Relaxed structures from a DFT study of interstitial Cu at the As core of the 90° Shockley partial in GaAs (F-43m)

They can include metastable forms and reference structures, such as a clean host or a free molecule. Learned potentials proposed many of the starting structures, and made any amorphous part.

The defect in the dipole's cell (As288CuGa288, net moment 1 μB), relaxed in r2SCAN:
577
Lattice="19.6274 -19.6999 0.0151 21.968 19.6999 -0.0305 0 0 16.0337" pbc="T T T"
As 22.627 -13.534 0.006
Ga 18.003 -12.709 0.009
As 10.978 -10.267 0.015
As 17.969 -10.25 0.008
As 24.882 -10.231 0.002
Ga 20.287 -9.435 0.007
As 20.316 -6.978 0.011
As 27.204 -6.983 0.005
Ga 22.631 -6.154 0.01
Ga 29.51 -6.187 0.021
Ga 8.6 -6.126 0.012
Ga 15.698 -6.147 0.002
As 8.509 -3.664 0.014
As 15.82 -3.689 0
As 22.734 -3.698 0.017
As 29.558 -3.738 0.021
Ga 3.821 -2.869 0.007
Ga 18.18 -2.875 0.007
Ga 25.048 -2.866 0.012
As 18.51 -0.43 0.007
As 25.318 -0.411 0.021
Ga 1.135 0.421 0.013
Ga 20.831 0.422 -0.003
Ga 27.636 0.439 0.014
As 35.459 2.824 0.004
As 21.135 2.868 0.003
As 28.135 2.853 0.003
As 14.354 3.002 -0.005
Ga 23.47 3.703 0.005
Ga 37.764 3.713 -0.016
Ga 16.642 3.75 0.001
As 30.594 6.076 0.017
As 16.712 6.184 0.003
As 23.582 6.16 0.001
Ga 32.93 6.939 -0.011
Ga 19.007 6.991 -0.003
Ga 25.912 6.975 0.005
As 12.136 9.424 -0.017
As 19.028 9.437 -0.005
As 25.949 9.436 -0.004
Ga 14.436 10.213 0.016
Ga 21.326 10.263 -0.011
Ga 28.277 10.252 0.002
As 14.414 12.649 0.047
As 21.289 12.718 -0.019
As 28.252 12.719 -0.013
Ga 16.7 13.464 -0.019
Ga 23.591 13.541 -0.019
Ga 18.871 16.793 -0.022
As 3.477 -0.415 0.067
Ga 7.907 0.416 0.061
Ga 30.568 3.575 0.061
Ga 31.874 -3.005 0.161
Ga 13.887 0.62 0.261
As 32.444 -0.624 0.683
Ga 11.63 0.618 1.318
As 34.737 -0.622 1.741
Ga 12.176 -6.061 1.944
As 12.235 -3.574 1.857
As 10.967 2.938 1.9
Ga 8.706 7.019 1.949
As 16.998 -16.816 2.006
Ga 19.297 -15.98 2.012
As 19.176 -13.529 2.01
As 26.048 -13.5 1.991
Ga 14.469 -12.75 2.011
Ga 21.48 -12.709 2.009
As 14.464 -10.267 2.007
As 21.442 -10.256 2.008
As 28.31 -10.252 1.993
Ga 30.62 -9.5 2.002
Ga 9.816 -9.4 2.023
Ga 16.798 -9.438 2.014
Ga 23.743 -9.427 2.009
As 30.61 -7.077 2.007
As 16.834 -6.97 2.022
As 23.768 -6.977 2.01
As 9.829 -6.906 2.012
Ga 19.17 -6.157 2.018
Ga 26.074 -6.168 2.005
As 5.033 -3.673 2.019
As 19.286 -3.698 2.028
As 26.157 -3.713 2.007
Ga 35.116 -3.039 1.991
Ga 21.619 -2.864 2.021
Ga 28.463 -2.924 2.018
Ga 14.673 -2.819 1.985
As 28.734 -0.465 1.972
As 21.888 -0.411 2.03
Ga 17.481 0.417 2.034
Ga 24.214 0.436 2.01
Ga 39.339 0.436 1.983
As 4.242 2.875 1.997
As 17.712 2.868 2.006
As 24.613 2.876 2.012
Ga 34.156 3.569 1.996
Ga 20.018 3.698 2.01
Ga 26.991 3.686 2.022
Ga 6.493 3.762 1.961
Ga 13.211 3.827 1.974
As 34.098 6.069 1.988
As 13.27 6.244 2.002
As 20.129 6.153 2.003
As 27.078 6.151 2.013
Ga 29.435 6.932 2.027
Ga 15.578 6.984 2.007
Ga 22.438 6.986 2.004
As 15.587 9.418 2.014
As 22.476 9.444 1.997
As 29.463 9.423 2.006
Ga 17.878 10.237 2.001
Ga 24.791 10.27 1.998
As 17.846 12.683 1.995
As 24.768 12.731 1.989
Ga 20.13 13.518 1.989
Ga 27.085 13.563 1.994
As 20.029 15.971 1.977
Ga 22.306 16.812 1.976
As 22.015 19.272 1.987
Ga 32.898 -6.299 2.092
Ga 7.351 -2.801 2.059
As 15.184 -0.404 2.066
Ga 4.657 0.43 2.06
As 31.702 2.763 2.115
As 32.859 -3.871 2.189
As 7.042 -0.344 2.2
Ga 31.005 0.389 2.39
As 11.75 -0.365 3.651
Ga 35.739 0.414 3.837
Ga 11.178 -2.761 3.915
As 38.12 -0.429 3.901
Ga 9.859 3.812 3.931
As 9.848 6.24 3.947
As 20.45 -16.822 4.015
Ga 22.736 -15.986 4.018
As 15.681 -13.543 4.009
As 22.623 -13.538 4.014
Ga 18.002 -12.717 4.012
Ga 24.912 -12.714 4.009
As 10.981 -10.267 4.021
As 17.973 -10.258 4.013
As 24.868 -10.27 4.011
Ga 27.163 -9.471 4.002
Ga 13.303 -9.395 4.003
Ga 20.292 -9.439 4.013
As 20.327 -6.982 4.015
As 27.159 -7.04 4.01
As 13.321 -6.904 3.984
Ga 29.47 -6.328 4.011
Ga 22.641 -6.151 4.014
Ga 15.676 -6.116 4.024
Ga 8.675 -6.014 4.023
As 29.454 -3.916 4.004
As 36.255 -3.775 4.009
As 22.753 -3.697 4.015
As 15.766 -3.648 4.037
As 8.699 -3.504 4.027
Ga 3.8 -2.882 4.015
Ga 18.146 -2.855 4.03
Ga 25.069 -2.87 4.011
As 3.475 -0.425 4.019
As 25.327 -0.417 4.003
Ga 1.16 0.427 4
Ga 27.642 0.393 3.951
As 28.14 2.826 4.036
As 14.284 2.879 3.963
As 21.14 2.874 4.017
As 35.429 2.854 3.978
As 7.576 2.998 3.989
Ga 16.583 3.685 4.005
Ga 23.474 3.712 4.013
Ga 37.763 3.7 3.969
As 16.685 6.135 4.007
As 23.59 6.171 4.009
Ga 32.938 6.939 4
Ga 12.14 7.024 4.005
Ga 18.985 6.96 4.006
Ga 25.922 6.995 4.011
As 12.133 9.448 4.01
As 19.019 9.411 4.001
As 25.969 9.463 4.002
Ga 14.446 10.191 4.025
Ga 21.316 10.248 4.002
Ga 28.302 10.296 4.001
As 21.285 12.703 3.993
As 28.309 12.781 3.992
Ga 16.7 13.477 4.003
Ga 23.584 13.529 3.992
As 23.474 15.984 3.982
Ga 18.869 16.816 3.966
As 18.477 -0.408 4.091
Ga 14.049 0.411 4.056
Ga 20.818 0.426 4.058
Ga 30.567 3.604 4.113
As 30.594 6.093 4.059
As 14.434 12.617 4.051
Ga 31.673 -3.051 4.194
Ga 8.066 0.613 4.275
As 31.148 -0.646 4.707
Ga 10.319 0.61 5.343
As 28.873 -0.615 5.803
As 34.823 -0.483 5.861
Ga 39.274 0.42 5.921
As 10.942 2.931 5.913
As 16.969 -16.825 6.008
Ga 19.278 -15.993 6.016
As 19.165 -13.538 6.02
As 26.048 -13.497 6.027
Ga 14.51 -12.705 6.014
Ga 21.471 -12.718 6.02
As 21.434 -10.263 6.02
As 28.312 -10.252 6.006
As 14.486 -10.236 6.004
Ga 30.615 -9.476 6.032
Ga 9.818 -9.401 6.025
Ga 16.817 -9.425 6.015
Ga 23.736 -9.437 6.014
As 16.854 -6.965 6.012
As 23.759 -6.988 6.019
As 30.608 -7.048 6.038
As 9.828 -6.908 6.025
Ga 19.188 -6.152 6.018
Ga 26.065 -6.194 6.018
Ga 12.172 -6.062 6.007
As 5.011 -3.703 6.012
As 19.311 -3.697 6.018
As 26.13 -3.748 6.021
As 12.223 -3.571 6.005
Ga 28.434 -3.019 5.996
Ga 21.649 -2.863 6.023
Ga 35.092 -2.948 5.987
Ga 7.318 -2.825 6.013
As 21.967 -0.415 6.033
Ga 4.495 0.429 6.049
Ga 24.294 0.437 6.025
As 4.239 2.885 6.011
As 17.688 2.866 6.019
As 24.613 2.883 6.019
Ga 13.232 3.727 5.975
Ga 20.008 3.693 6.016
Ga 26.974 3.695 6.012
Ga 34.239 3.685 6.018
Ga 6.502 3.765 6.02
As 34.158 6.149 6
As 13.257 6.172 5.996
As 20.121 6.15 6.014
As 27.075 6.159 6.016
Ga 8.711 7.012 5.968
Ga 15.561 6.952 6.011
Ga 22.434 6.98 6.012
Ga 29.419 6.973 6.035
As 15.586 9.387 6.02
As 22.472 9.437 6.007
As 29.456 9.449 6.013
Ga 17.877 10.218 6.004
Ga 24.788 10.258 6.006
As 17.853 12.662 5.995
As 24.759 12.717 5.997
Ga 20.128 13.527 5.992
Ga 27.075 13.54 5.993
As 20.024 15.985 5.975
Ga 22.303 16.824 5.982
As 22.001 19.285 5.96
Ga 32.91 -6.3 6.062
As 32.881 -3.871 6.113
Ga 14.631 -2.789 6.062
As 6.779 -0.408 6.098
Ga 17.302 0.424 6.085
As 31.914 2.819 6.114
As 14.91 -0.337 6.204
Ga 32.587 0.431 6.341
As 10.199 -0.393 7.66
Ga 35.948 0.381 7.835
Ga 10.823 -2.787 7.918
Ga 9.873 3.782 7.932
As 20.439 -16.823 8.023
Ga 22.727 -15.989 8.026
As 15.683 -13.534 8.022
As 22.627 -13.533 8.024
Ga 18.002 -12.71 8.026
Ga 24.908 -12.671 8.019
As 10.983 -10.257 8.032
As 17.972 -10.249 8.025
As 24.882 -10.229 8.02
Ga 13.314 -9.421 8.012
Ga 20.292 -9.431 8.025
Ga 27.186 -9.426 8.01
As 20.327 -6.973 8.027
As 27.207 -6.981 8.023
As 13.353 -6.946 7.991
Ga 29.513 -6.191 8.04
Ga 8.6 -6.125 8.031
Ga 15.701 -6.144 8.019
Ga 22.646 -6.148 8.027
As 36.246 -3.798 7.975
As 8.51 -3.664 8.034
As 15.823 -3.686 8.017
As 22.767 -3.689 8.029
As 29.568 -3.737 8.036
Ga 3.821 -2.869 8.026
Ga 18.183 -2.871 8.025
Ga 25.092 -2.86 8.029
As 18.513 -0.425 8.024
As 25.498 -0.417 7.964
As 38.25 -0.438 7.953
Ga 1.128 0.421 8.028
Ga 20.837 0.423 8.014
Ga 27.902 0.416 7.965
As 35.451 2.818 7.998
As 7.629 2.889 8.002
As 21.137 2.871 8.021
As 28.185 2.859 7.99
As 14.35 3.004 8.014
Ga 23.473 3.707 8.022
Ga 37.758 3.706 7.995
Ga 16.638 3.754 8.021
As 30.602 6.11 8.025
As 9.841 6.213 7.967
As 16.709 6.186 8.023
As 23.583 6.163 8.019
Ga 12.138 6.993 7.999
Ga 19.004 6.994 8.018
Ga 25.915 6.972 8.023
Ga 32.941 6.952 8.007
As 12.132 9.422 8.011
As 19.026 9.439 8.017
As 25.95 9.435 8.015
Ga 14.442 10.182 8.021
Ga 21.324 10.266 8.009
Ga 28.277 10.254 8.023
As 14.428 12.608 8.037
As 21.288 12.72 8.001
As 28.252 12.721 8.007
Ga 16.7 13.462 7.989
Ga 23.59 13.543 8.001
As 23.485 15.999 7.989
Ga 18.864 16.797 7.979
As 3.473 -0.415 8.084
Ga 7.908 0.416 8.083
Ga 30.59 3.627 8.068
Ga 31.892 -3.032 8.166
Ga 13.883 0.623 8.28
As 32.45 -0.636 8.56
Ga 11.627 0.618 9.345
As 34.75 -0.623 9.699
As 12.236 -3.575 9.875
As 10.965 2.939 9.92
As 16.987 -16.819 10.019
Ga 19.288 -15.983 10.028
As 19.174 -13.531 10.027
As 26.047 -13.498 10.008
Ga 14.47 -12.752 10.027
Ga 21.478 -12.708 10.027
As 14.467 -10.267 10.023
As 21.445 -10.254 10.026
As 28.307 -10.248 10.011
Ga 30.61 -9.485 10.027
Ga 9.819 -9.402 10.042
Ga 16.8 -9.437 10.031
Ga 23.747 -9.422 10.028
As 30.602 -7.059 10.04
As 16.839 -6.968 10.037
As 23.779 -6.972 10.029
As 9.83 -6.907 10.03
Ga 19.176 -6.155 10.032
Ga 26.086 -6.156 10.028
Ga 12.177 -6.061 9.962
As 5.031 -3.674 10.039
As 19.299 -3.694 10.039
As 26.186 -3.702 10.032
Ga 35.11 -3.044 9.987
Ga 21.638 -2.86 10.028
Ga 14.674 -2.819 10.001
As 28.804 -0.453 10.04
As 21.951 -0.411 10.011
Ga 17.48 0.42 10.048
Ga 24.309 0.423 9.971
Ga 39.297 0.429 9.978
As 4.242 2.876 10.015
As 17.712 2.872 10.024
As 24.634 2.87 10.014
Ga 34.145 3.558 10.001
Ga 20.019 3.701 10.026
Ga 27.015 3.66 10.031
Ga 6.492 3.764 9.98
Ga 13.21 3.827 9.994
As 27.09 6.133 10.02
As 34.104 6.064 9.999
As 13.27 6.244 10.022
As 20.128 6.155 10.021
Ga 29.441 6.93 10.049
Ga 8.704 7.022 9.968
Ga 15.577 6.987 10.029
Ga 22.438 6.987 10.022
As 15.584 9.42 10.037
As 22.475 9.445 10.016
As 29.465 9.421 10.025
Ga 17.873 10.245 10.02
Ga 24.79 10.269 10.016
As 17.837 12.692 10.013
As 24.766 12.73 10.008
Ga 20.122 13.525 10.004
Ga 27.084 13.563 10.014
As 20.015 15.977 9.988
Ga 22.294 16.815 9.99
As 21.987 19.274 9.991
Ga 32.914 -6.357 10.072
As 32.89 -3.958 10.148
Ga 28.499 -2.906 10.05
Ga 7.349 -2.801 10.078
As 15.184 -0.403 10.082
Ga 4.653 0.43 10.078
As 31.702 2.772 10.092
As 7.038 -0.344 10.219
Ga 31.096 0.371 10.309
As 11.755 -0.368 11.672
Ga 11.179 -2.763 11.933
As 38.121 -0.428 11.927
Ga 35.722 0.389 11.859
As 20.445 -16.82 12.031
Ga 22.733 -15.983 12.034
As 15.676 -13.552 12.026
As 22.626 -13.533 12.031
Ga 17.997 -12.722 12.029
Ga 24.916 -12.702 12.026
As 10.983 -10.275 12.038
As 17.971 -10.262 12.029
As 24.88 -10.255 12.029
Ga 13.303 -9.398 12.019
Ga 20.29 -9.441 12.029
Ga 27.177 -9.44 12.02
As 20.326 -6.984 12.03
As 27.188 -7.002 12.033
As 13.322 -6.907 12
Ga 22.64 -6.152 12.03
Ga 29.492 -6.22 12.043
Ga 15.677 -6.116 12.038
Ga 8.674 -6.016 12.04
As 36.239 -3.754 12.03
As 22.755 -3.698 12.028
As 15.77 -3.648 12.049
As 8.699 -3.505 12.045
Ga 3.793 -2.881 12.031
Ga 18.152 -2.854 12.038
Ga 25.073 -2.871 12.033
As 32.428 -0.652 12.044
As 3.46 -0.424 12.031
As 25.329 -0.42 12.002
Ga 1.141 0.426 12.007
Ga 20.846 0.421 12.042
Ga 27.652 0.39 12.037
As 35.41 2.837 11.991
As 14.286 2.878 11.98
As 21.148 2.87 12.025
As 7.576 3 12.007
Ga 16.583 3.689 12.023
Ga 23.485 3.7 12.021
Ga 37.744 3.687 11.985
Ga 9.858 3.816 11.95
As 16.684 6.141 12.029
As 9.848 6.244 11.964
As 23.596 6.162 12.02
Ga 32.941 6.927 12.016
Ga 12.139 7.03 12.023
Ga 18.984 6.964 12.024
Ga 25.928 6.983 12.02
As 19.015 9.415 12.019
As 12.133 9.455 12.027
As 25.972 9.454 12.015
Ga 21.313 10.251 12.019
Ga 28.304 10.29 12.021
As 21.278 12.707 12.009
As 28.31 12.777 12.01
Ga 16.69 13.496 12.021
Ga 23.578 13.531 12.008
As 23.465 15.986 11.997
Ga 18.86 16.82 11.983
As 29.515 -3.787 12.068
Ga 31.799 -2.998 12.123
As 18.495 -0.409 12.091
Ga 14.053 0.41 12.074
As 28.147 2.822 12.061
Ga 30.577 3.574 12.117
As 30.601 6.073 12.076
Ga 14.445 10.203 12.05
As 14.427 12.628 12.075
Ga 8.067 0.614 12.292
Cu 30.678 -0.457 13.449
Ga 10.318 0.611 13.358
Ga 39.276 0.418 13.945
As 10.943 2.932 13.929
As 16.961 -16.828 14.026
Ga 19.271 -15.997 14.032
As 19.162 -13.542 14.036
As 26.049 -13.493 14.043
Ga 14.507 -12.711 14.03
Ga 21.468 -12.722 14.036
As 21.43 -10.269 14.037
As 14.484 -10.241 14.02
As 28.316 -10.243 14.022
Ga 30.615 -9.456 14.043
Ga 9.818 -9.407 14.041
Ga 16.814 -9.428 14.031
Ga 23.73 -9.443 14.031
As 16.85 -6.968 14.028
As 23.745 -6.999 14.037
As 9.829 -6.913 14.041
Ga 19.183 -6.155 14.033
Ga 26.047 -6.203 14.037
Ga 12.173 -6.064 14.023
As 26.101 -3.771 14.05
As 5.008 -3.703 14.026
As 19.304 -3.7 14.03
As 12.225 -3.573 14.021
Ga 21.64 -2.868 14.033
Ga 35.102 -2.925 14.035
Ga 7.315 -2.823 14.028
As 21.948 -0.42 14.039
As 34.943 -0.449 14.003
Ga 24.268 0.433 14.025
As 4.239 2.886 14.025
As 17.693 2.863 14.031
As 24.611 2.877 14.034
Ga 13.233 3.727 13.991
Ga 20.013 3.687 14.026
Ga 26.973 3.695 14.035
Ga 34.235 3.667 14.041
Ga 6.501 3.768 14.035
As 20.125 6.146 14.026
As 34.156 6.136 14.021
As 13.259 6.172 14.01
As 27.074 6.157 14.033
Ga 8.712 7.02 13.984
Ga 15.559 6.964 14.034
Ga 22.438 6.974 14.023
As 15.58 9.402 14.049
As 22.473 9.433 14.02
As 29.459 9.436 14.031
Ga 17.873 10.226 14.022
Ga 24.788 10.254 14.018
As 17.844 12.671 14.012
As 24.758 12.714 14.01
Ga 20.123 13.53 14.011
Ga 27.073 13.54 14.008
As 20.016 15.987 13.994
Ga 22.297 16.825 13.999
As 22.002 19.286 13.981
As 30.613 -7.025 14.052
Ga 32.912 -6.261 14.092
As 32.881 -3.832 14.134
Ga 28.376 -2.962 14.058
Ga 14.634 -2.79 14.076
As 28.548 -0.562 14.076
As 6.774 -0.407 14.111
Ga 4.489 0.428 14.06
Ga 17.316 0.421 14.092
As 31.91 2.79 14.14
Ga 29.424 6.954 14.053
As 14.921 -0.338 14.217
Ga 32.67 0.419 14.426
As 10.197 -0.393 15.671
Ga 10.822 -2.787 15.932
Ga 9.873 3.784 15.947
As 20.439 -16.824 16.038
Ga 22.727 -15.989 16.042
As 15.684 -13.531 16.04
Ga 24.908 -12.672 16.035
Ga 13.31 -9.427 16.029
Ga 27.186 -9.427 16.027
As 13.35 -6.951 16.007
As 36.25 -3.797 16.012
As 38.304 -0.44 16.008
Ga 36.026 0.401 15.968
As 7.63 2.889 16.016
As 9.843 6.215 15.981
Ga 12.141 6.994 16.01
As 23.486 15.998 16.003
